Relaxed structures from a DFT study of an adlayer of NH3 on Al-terminated γ-TiAl(110)

They can include metastable forms and reference structures, such as a clean host or a free molecule. Learned potentials proposed many of the starting structures, and made any amorphous part.

A slab (Al48H24N8Ti36), relaxed in rev-vdW-DF2 with the first 48 atoms held:
116
Lattice="12.1905 0 0 -4.0635 11.2331 0 0 0 25" pbc="T T F"
Al 0 1.404 6
Al 4.064 1.404 6
Al 8.127 1.404 6
Al 0 4.212 6
Al 4.064 4.212 6
Al 8.127 4.212 6
Al 0 7.021 6
Al 4.064 7.021 6
Al 8.127 7.021 6
Al 0 9.829 6
Al 4.064 9.829 6
Al 8.127 9.829 6
Ti 2.032 0 7.404
Ti 6.095 0 7.404
Ti 10.159 0 7.404
Ti 2.032 2.808 7.404
Ti 6.095 2.808 7.404
Ti 10.159 2.808 7.404
Ti -2.032 5.617 7.404
Ti 2.032 5.617 7.404
Ti 6.095 5.617 7.404
Ti -2.032 8.425 7.404
Ti 2.032 8.425 7.404
Ti 6.095 8.425 7.404
Al 0 1.404 8.808
Al 4.064 1.404 8.808
Al 8.127 1.404 8.808
Al 0 4.212 8.808
Al 4.064 4.212 8.808
Al 8.127 4.212 8.808
Al 0 7.021 8.808
Al 4.064 7.021 8.808
Al 8.127 7.021 8.808
Al 0 9.829 8.808
Al 4.064 9.829 8.808
Al 8.127 9.829 8.808
Ti 2.032 0 10.212
Ti 6.095 0 10.212
Ti 10.159 0 10.212
Ti 2.032 2.808 10.212
Ti 6.095 2.808 10.212
Ti 10.159 2.808 10.212
Ti -2.032 5.617 10.212
Ti 2.032 5.617 10.212
Ti 6.095 5.617 10.212
Ti -2.032 8.425 10.212
Ti 2.032 8.425 10.212
Ti 6.095 8.425 10.212
Al 0.002 1.404 11.628
Al 4.059 1.398 11.63
Al 8.127 1.407 11.63
Al 0.006 4.217 11.624
Al 4.06 4.207 11.623
Al 8.121 4.209 11.633
Al 0.006 7.024 11.633
Al 4.067 7.026 11.622
Al 8.121 7.017 11.624
Al 0 9.826 11.63
Al 4.069 9.835 11.63
Al 8.125 9.829 11.628
Ti 6.095 0 13.04
Ti 10.167 2.817 13.039
Ti -2.04 8.417 13.039
Ti 2.018 0.001 13.08
Ti 10.173 0 13.08
Ti 2.03 2.793 13.06
Ti 6.073 2.809 13.086
Ti -2.032 5.617 13.051
Ti 2.051 5.637 13.056
Ti 6.077 5.596 13.056
Ti 2.054 8.425 13.086
Ti 6.098 8.44 13.059
Al 8.136 1.415 14.332
Al 0.015 4.225 14.32
Al 8.113 7.008 14.32
Al -0.008 9.819 14.332
Al 0.017 1.418 14.443
Al 4.043 1.384 14.437
Al 4.048 4.202 14.403
Al 8.097 4.211 14.449
Al 0.03 7.023 14.448
Al 4.08 7.031 14.402
Al 4.084 9.85 14.437
Al 8.11 9.815 14.444
H 2.463 3.551 16.357
N 3.188 4.283 16.437
H 2.672 5.176 16.409
H 5.457 6.059 16.408
N 4.941 6.952 16.437
H 5.665 7.684 16.355
H 10.735 0.952 16.54
N 4.547 1.351 16.529
N 11.609 1.498 16.513
N 8.501 4.228 16.533
H -1.408 6.907 16.549
N -0.382 7.004 16.531
N -3.479 9.738 16.512
N 3.581 9.881 16.528
H -2.602 10.281 16.535
H 5.389 1.94 16.603
H 9.527 4.326 16.559
H 2.746 9.282 16.606
H 4.823 0.377 16.716
H -0.831 2.487 16.658
H 8.958 8.749 16.662
H 3.292 10.852 16.711
H 8.243 3.349 17.002
H 8.087 5.023 17.036
H 0.028 6.207 17.035
H -0.127 7.882 17.003
H 3.862 1.632 17.244
H 4.271 9.613 17.243
H 0.044 1.209 17.277
H 3.679 4.197 17.341
H 4.451 7.038 17.341
H 8.09 10.034 17.277

A slab (Al48H24N8Ti36), relaxed in rev-vdW-DF2 with the first 48 atoms held:
116
Lattice="12.1905 0 0 -4.0635 11.2331 0 0 0 25" pbc="T T F"
Al 0 1.404 6
Al 4.064 1.404 6
Al 8.127 1.404 6
Al 0 4.212 6
Al 4.064 4.212 6
Al 8.127 4.212 6
Al 0 7.021 6
Al 4.064 7.021 6
Al 8.127 7.021 6
Al 0 9.829 6
Al 4.064 9.829 6
Al 8.127 9.829 6
Ti 2.032 0 7.404
Ti 6.095 0 7.404
Ti 10.159 0 7.404
Ti 2.032 2.808 7.404
Ti 6.095 2.808 7.404
Ti 10.159 2.808 7.404
Ti -2.032 5.617 7.404
Ti 2.032 5.617 7.404
Ti 6.095 5.617 7.404
Ti -2.032 8.425 7.404
Ti 2.032 8.425 7.404
Ti 6.095 8.425 7.404
Al 0 1.404 8.808
Al 4.064 1.404 8.808
Al 8.127 1.404 8.808
Al 0 4.212 8.808
Al 4.064 4.212 8.808
Al 8.127 4.212 8.808
Al 0 7.021 8.808
Al 4.064 7.021 8.808
Al 8.127 7.021 8.808
Al 0 9.829 8.808
Al 4.064 9.829 8.808
Al 8.127 9.829 8.808
Ti 2.032 0 10.212
Ti 6.095 0 10.212
Ti 10.159 0 10.212
Ti 2.032 2.808 10.212
Ti 6.095 2.808 10.212
Ti 10.159 2.808 10.212
Ti -2.032 5.617 10.212
Ti 2.032 5.617 10.212
Ti 6.095 5.617 10.212
Ti -2.032 8.425 10.212
Ti 2.032 8.425 10.212
Ti 6.095 8.425 10.212
Al 0.002 1.404 11.628
Al 4.059 1.398 11.63
Al 8.127 1.407 11.63
Al 0.006 4.217 11.624
Al 4.06 4.207 11.623
Al 8.121 4.209 11.633
Al 0.006 7.024 11.633
Al 4.067 7.026 11.623
Al 8.121 7.016 11.624
Al 0 9.826 11.63
Al 4.068 9.835 11.63
Al 8.125 9.829 11.628
Ti 6.095 0 13.04
Ti 10.168 2.816 13.039
Ti -2.04 8.417 13.039
Ti 2.018 0 13.08
Ti 10.172 -0.001 13.08
Ti 2.029 2.793 13.059
Ti 6.073 2.809 13.086
Ti -2.032 5.616 13.05
Ti 2.05 5.637 13.056
Ti 6.077 5.596 13.056
Ti 2.054 8.424 13.086
Ti 6.098 8.44 13.059
Al 8.135 1.414 14.332
Al 0.015 4.225 14.32
Al 8.113 7.008 14.32
Al -0.008 9.819 14.332
Al 0.018 1.418 14.444
Al 4.044 1.383 14.437
Al 4.047 4.202 14.402
Al 8.097 4.21 14.448
Al 0.03 7.023 14.448
Al 4.079 7.031 14.402
Al 4.083 9.85 14.437
Al 8.109 9.815 14.444
H 2.465 3.549 16.359
N 3.186 4.283 16.436
H 2.667 5.174 16.404
H 5.461 6.06 16.403
N 4.941 6.95 16.436
H 5.661 7.686 16.359
H 10.729 0.957 16.535
N 4.548 1.354 16.528
N 11.607 1.498 16.512
N 8.51 4.226 16.532
N -0.383 7.008 16.532
N -3.482 9.734 16.513
N 3.577 9.88 16.528
H -2.603 10.274 16.536
H 5.386 1.95 16.602
H 9.535 4.329 16.552
H -1.408 6.9 16.551
H 2.738 9.287 16.601
H 4.833 0.382 16.714
H -0.828 2.488 16.661
H 8.951 8.745 16.663
H 3.295 10.852 16.713
H 8.259 3.345 17
H 8.094 5.018 17.038
H 0.036 6.218 17.04
H -0.136 7.891 16.998
H 3.861 1.628 17.244
H 4.263 9.604 17.244
H 0.037 1.202 17.278
H 3.678 4.203 17.341
H 4.449 7.03 17.341
H 8.088 10.033 17.278

A slab (Al48H24N8Ti36), relaxed in rev-vdW-DF2 with the first 48 atoms held:
116
Lattice="12.1905 0 0 -4.0635 11.2331 0 0 0 25" pbc="T T F"
Al 0 1.404 6
Al 4.064 1.404 6
Al 8.127 1.404 6
Al 0 4.212 6
Al 4.064 4.212 6
Al 8.127 4.212 6
Al 0 7.021 6
Al 4.064 7.021 6
Al 8.127 7.021 6
Al 0 9.829 6
Al 4.064 9.829 6
Al 8.127 9.829 6
Ti 2.032 0 7.404
Ti 6.095 0 7.404
Ti 10.159 0 7.404
Ti 2.032 2.808 7.404
Ti 6.095 2.808 7.404
Ti 10.159 2.808 7.404
Ti -2.032 5.617 7.404
Ti 2.032 5.617 7.404
Ti 6.095 5.617 7.404
Ti -2.032 8.425 7.404
Ti 2.032 8.425 7.404
Ti 6.095 8.425 7.404
Al 0 1.404 8.808
Al 4.064 1.404 8.808
Al 8.127 1.404 8.808
Al 0 4.212 8.808
Al 4.064 4.212 8.808
Al 8.127 4.212 8.808
Al 0 7.021 8.808
Al 4.064 7.021 8.808
Al 8.127 7.021 8.808
Al 0 9.829 8.808
Al 4.064 9.829 8.808
Al 8.127 9.829 8.808
Ti 2.032 0 10.212
Ti 6.095 0 10.212
Ti 10.159 0 10.212
Ti 2.032 2.808 10.212
Ti 6.095 2.808 10.212
Ti 10.159 2.808 10.212
Ti -2.032 5.617 10.212
Ti 2.032 5.617 10.212
Ti 6.095 5.617 10.212
Ti -2.032 8.425 10.212
Ti 2.032 8.425 10.212
Ti 6.095 8.425 10.212
Al 0.005 1.41 11.63
Al 4.061 1.404 11.628
Al 8.127 1.402 11.63
Al 0 4.215 11.63
Al 4.065 4.212 11.628
Al 8.122 4.207 11.63
Al -0.006 7.018 11.633
Al 4.069 7.025 11.624
Al 8.123 7.016 11.623
Al -0.006 9.825 11.624
Al 4.07 9.832 11.633
Al 8.131 9.834 11.623
Ti 10.159 2.809 13.04
Ti 2.041 5.625 13.039
Ti 2.023 11.226 13.039
Ti 2.034 0.015 13.06
Ti 10.18 0 13.086
Ti 2.045 2.808 13.08
Ti 6.082 2.809 13.08
Ti 6.093 5.601 13.059
Ti 10.136 5.617 13.087
Ti -2.051 8.405 13.056
Ti 2.032 8.425 13.05
Ti 6.113 8.446 13.056
Al 8.119 1.394 14.332
Al 0.008 4.223 14.332
Al 4.078 7.034 14.32
Al -0.014 9.816 14.32
Al 0.02 1.425 14.437
Al 4.046 1.39 14.444
Al 4.081 4.227 14.444
Al 8.107 4.192 14.437
Al -0.03 7.019 14.448
Al 8.111 7.011 14.403
Al 4.094 9.832 14.448
Al 8.143 9.84 14.402
H 6.527 6.356 16.358
N 7.247 7.091 16.436
H 6.727 7.982 16.402
H -2.67 8.869 16.406
N -3.189 9.759 16.437
H -2.468 10.495 16.36
N 4.643 1.31 16.514
N -0.489 1.456 16.527
H 5.522 1.85 16.538
H 2.602 3.766 16.536
N 8.608 4.161 16.529
N 3.48 4.307 16.513
N 0.381 7.035 16.532
H 2.646 9.718 16.542
N 3.672 9.814 16.53
H 10.861 0.863 16.598
H 9.444 4.759 16.607
H 1.406 7.132 16.553
H 4.884 0.321 16.665
H -0.772 2.428 16.712
H 8.894 3.19 16.714
H 3.235 5.296 16.661
H 0.124 6.157 17.001
H -0.031 7.831 17.036
H 4.079 9.017 17.036
H 3.926 10.692 17.003
H 0.194 1.179 17.245
H 7.918 4.432 17.243
H 4.02 1.61 17.277
H 4.101 4.011 17.279
H 7.738 7.012 17.341
H 8.508 9.84 17.34

A slab (Al48H24N8Ti36), relaxed in rev-vdW-DF2 with the first 48 atoms held:
116
Lattice="12.1905 0 0 -4.0635 11.2331 0 0 0 25" pbc="T T F"
Al 0 1.404 6
Al 4.064 1.404 6
Al 8.127 1.404 6
Al 0 4.212 6
Al 4.064 4.212 6
Al 8.127 4.212 6
Al 0 7.021 6
Al 4.064 7.021 6
Al 8.127 7.021 6
Al 0 9.829 6
Al 4.064 9.829 6
Al 8.127 9.829 6
Ti 2.032 0 7.404
Ti 6.095 0 7.404
Ti 10.159 0 7.404
Ti 2.032 2.808 7.404
Ti 6.095 2.808 7.404
Ti 10.159 2.808 7.404
Ti -2.032 5.617 7.404
Ti 2.032 5.617 7.404
Ti 6.095 5.617 7.404
Ti -2.032 8.425 7.404
Ti 2.032 8.425 7.404
Ti 6.095 8.425 7.404
Al 0 1.404 8.808
Al 4.064 1.404 8.808
Al 8.127 1.404 8.808
Al 0 4.212 8.808
Al 4.064 4.212 8.808
Al 8.127 4.212 8.808
Al 0 7.021 8.808
Al 4.064 7.021 8.808
Al 8.127 7.021 8.808
Al 0 9.829 8.808
Al 4.064 9.829 8.808
Al 8.127 9.829 8.808
Ti 2.032 0 10.212
Ti 6.095 0 10.212
Ti 10.159 0 10.212
Ti 2.032 2.808 10.212
Ti 6.095 2.808 10.212
Ti 10.159 2.808 10.212
Ti -2.032 5.617 10.212
Ti 2.032 5.617 10.212
Ti 6.095 5.617 10.212
Ti -2.032 8.425 10.212
Ti 2.032 8.425 10.212
Ti 6.095 8.425 10.212
Al -0.005 1.398 11.63
Al 4.063 1.407 11.63
Al 8.129 1.404 11.628
Al -0.004 4.207 11.623
Al 4.057 4.209 11.633
Al 8.133 4.217 11.624
Al 0.004 7.026 11.623
Al 4.058 7.017 11.624
Al 8.133 7.024 11.633
Al 0.005 9.835 11.63
Al 4.062 9.829 11.628
Al 8.127 9.826 11.63
Ti 2.032 0 13.04
Ti 6.104 2.816 13.039
Ti 6.086 8.417 13.039
Ti 6.109 0 13.08
Ti 10.145 0.001 13.08
Ti 2.01 2.809 13.086
Ti 10.156 2.793 13.059
Ti -2.013 5.637 13.056
Ti 2.013 5.596 13.056
Ti 6.095 5.617 13.05
Ti -2.01 8.424 13.086
Ti 2.034 8.44 13.059
Al 4.071 1.415 14.332
Al 8.141 4.225 14.32
Al 4.049 7.008 14.32
Al 8.119 9.819 14.332
Al -0.02 1.383 14.437
Al 8.145 1.418 14.443
Al -0.016 4.202 14.402
Al 4.034 4.21 14.448
Al 0.016 7.031 14.402
Al 8.157 7.023 14.448
Al 0.02 9.85 14.437
Al 4.046 9.815 14.444
H 10.592 3.548 16.358
N -0.877 4.283 16.436
H -1.396 5.174 16.404
H 1.396 6.061 16.405
N 0.876 6.952 16.436
H 1.597 7.687 16.359
H 6.666 0.955 16.535
N 0.484 1.353 16.529
N 7.542 1.498 16.512
N 4.445 4.227 16.532
H 6.713 6.91 16.545
N 7.739 7.006 16.53
N 4.645 9.737 16.513
N -0.487 9.88 16.528
H 5.522 10.277 16.537
H 1.322 1.948 16.604
H 5.471 4.33 16.552
H -1.325 9.285 16.601
H 0.767 0.381 16.714
H 7.295 2.487 16.66
H 4.888 8.748 16.664
H -0.773 10.852 16.711
H 4.193 3.347 17.001
H 4.03 5.02 17.037
H 8.147 6.209 17.036
H 7.994 7.884 17.002
H -0.204 1.627 17.244
H 0.199 9.607 17.245
H 8.164 1.204 17.278
H -0.385 4.202 17.34
H 0.384 7.032 17.341
H 4.022 10.035 17.277

A slab (Al48H27N9Ti36), relaxed in rev-vdW-DF2 with the first 48 atoms held:
120
Lattice="12.1905 0 0 -4.0635 11.2331 0 0 0 25" pbc="T T F"
Al 0 1.404 6
Al 4.064 1.404 6
Al 8.127 1.404 6
Al 0 4.212 6
Al 4.064 4.212 6
Al 8.127 4.212 6
Al 0 7.021 6
Al 4.064 7.021 6
Al 8.127 7.021 6
Al 0 9.829 6
Al 4.064 9.829 6
Al 8.127 9.829 6
Ti 2.032 0 7.404
Ti 6.095 0 7.404
Ti 10.159 0 7.404
Ti 2.032 2.808 7.404
Ti 6.095 2.808 7.404
Ti 10.159 2.808 7.404
Ti -2.032 5.617 7.404
Ti 2.032 5.617 7.404
Ti 6.095 5.617 7.404
Ti -2.032 8.425 7.404
Ti 2.032 8.425 7.404
Ti 6.095 8.425 7.404
Al 0 1.404 8.808
Al 4.064 1.404 8.808
Al 8.127 1.404 8.808
Al 0 4.212 8.808
Al 4.064 4.212 8.808
Al 8.127 4.212 8.808
Al 0 7.021 8.808
Al 4.064 7.021 8.808
Al 8.127 7.021 8.808
Al 0 9.829 8.808
Al 4.064 9.829 8.808
Al 8.127 9.829 8.808
Ti 2.032 0 10.212
Ti 6.095 0 10.212
Ti 10.159 0 10.212
Ti 2.032 2.808 10.212
Ti 6.095 2.808 10.212
Ti 10.159 2.808 10.212
Ti -2.032 5.617 10.212
Ti 2.032 5.617 10.212
Ti 6.095 5.617 10.212
Ti -2.032 8.425 10.212
Ti 2.032 8.425 10.212
Ti 6.095 8.425 10.212
Al 0 1.41 11.632
Al 4.064 1.41 11.632
Al 8.127 1.41 11.632
Al -0.002 4.213 11.642
Al 4.061 4.213 11.642
Al 8.125 4.213 11.642
Al 0.001 7.014 11.632
Al 4.064 7.014 11.632
Al 8.128 7.014 11.632
Al 0.001 9.829 11.612
Al 4.065 9.829 11.612
Al 8.128 9.829 11.612
Ti 2.039 0.015 13.041
Ti 6.102 0.015 13.041
Ti 10.166 0.015 13.041
Ti -2.025 8.41 13.041
Ti 2.039 8.41 13.041
Ti 6.102 8.41 13.041
Ti 2.024 2.808 13.088
Ti 6.087 2.808 13.088
Ti 10.151 2.808 13.088
Ti 2.024 5.616 13.089
Ti 6.088 5.616 13.089
Ti 10.151 5.616 13.089
Al -0.018 9.829 14.272
Al 4.045 9.829 14.272
Al 8.109 9.829 14.272
Al -0.002 1.399 14.451
Al 4.061 1.399 14.451
Al 8.125 1.399 14.451
Al 0.022 4.212 14.452
Al 4.085 4.212 14.452
Al 8.148 4.212 14.452
Al 0 7.027 14.452
Al 4.064 7.027 14.452
Al 8.127 7.027 14.452
H 1.309 0.484 16.407
H 5.373 0.485 16.407
H 9.437 0.486 16.407
H -2.779 7.966 16.416
H 1.285 7.965 16.416
H 5.349 7.965 16.416
H 2.662 3.387 16.478
H 6.726 3.386 16.479
H 10.789 3.387 16.478
N -0.787 4.213 16.521
N 3.276 4.213 16.521
N 7.34 4.213 16.52
H -1.412 5.031 16.466
H 2.651 5.031 16.465
H 6.714 5.03 16.465
N 0.481 1.081 16.567
N 4.545 1.081 16.566
N 8.608 1.081 16.566
N 0.474 7.345 16.567
N 4.538 7.345 16.567
N 8.601 7.345 16.567
H 3.87 0.526 17.112
H 7.934 0.526 17.112
H 11.997 0.526 17.112
H 0.775 1.89 17.132
H 4.839 1.89 17.132
H 8.902 1.89 17.132
H 0.791 6.537 17.123
H 4.855 6.537 17.123
H 8.918 6.537 17.123
H -0.216 7.873 17.119
H 3.848 7.873 17.119
H 7.911 7.872 17.119
H -0.281 4.223 17.422
H 3.783 4.224 17.422
H 7.846 4.224 17.422
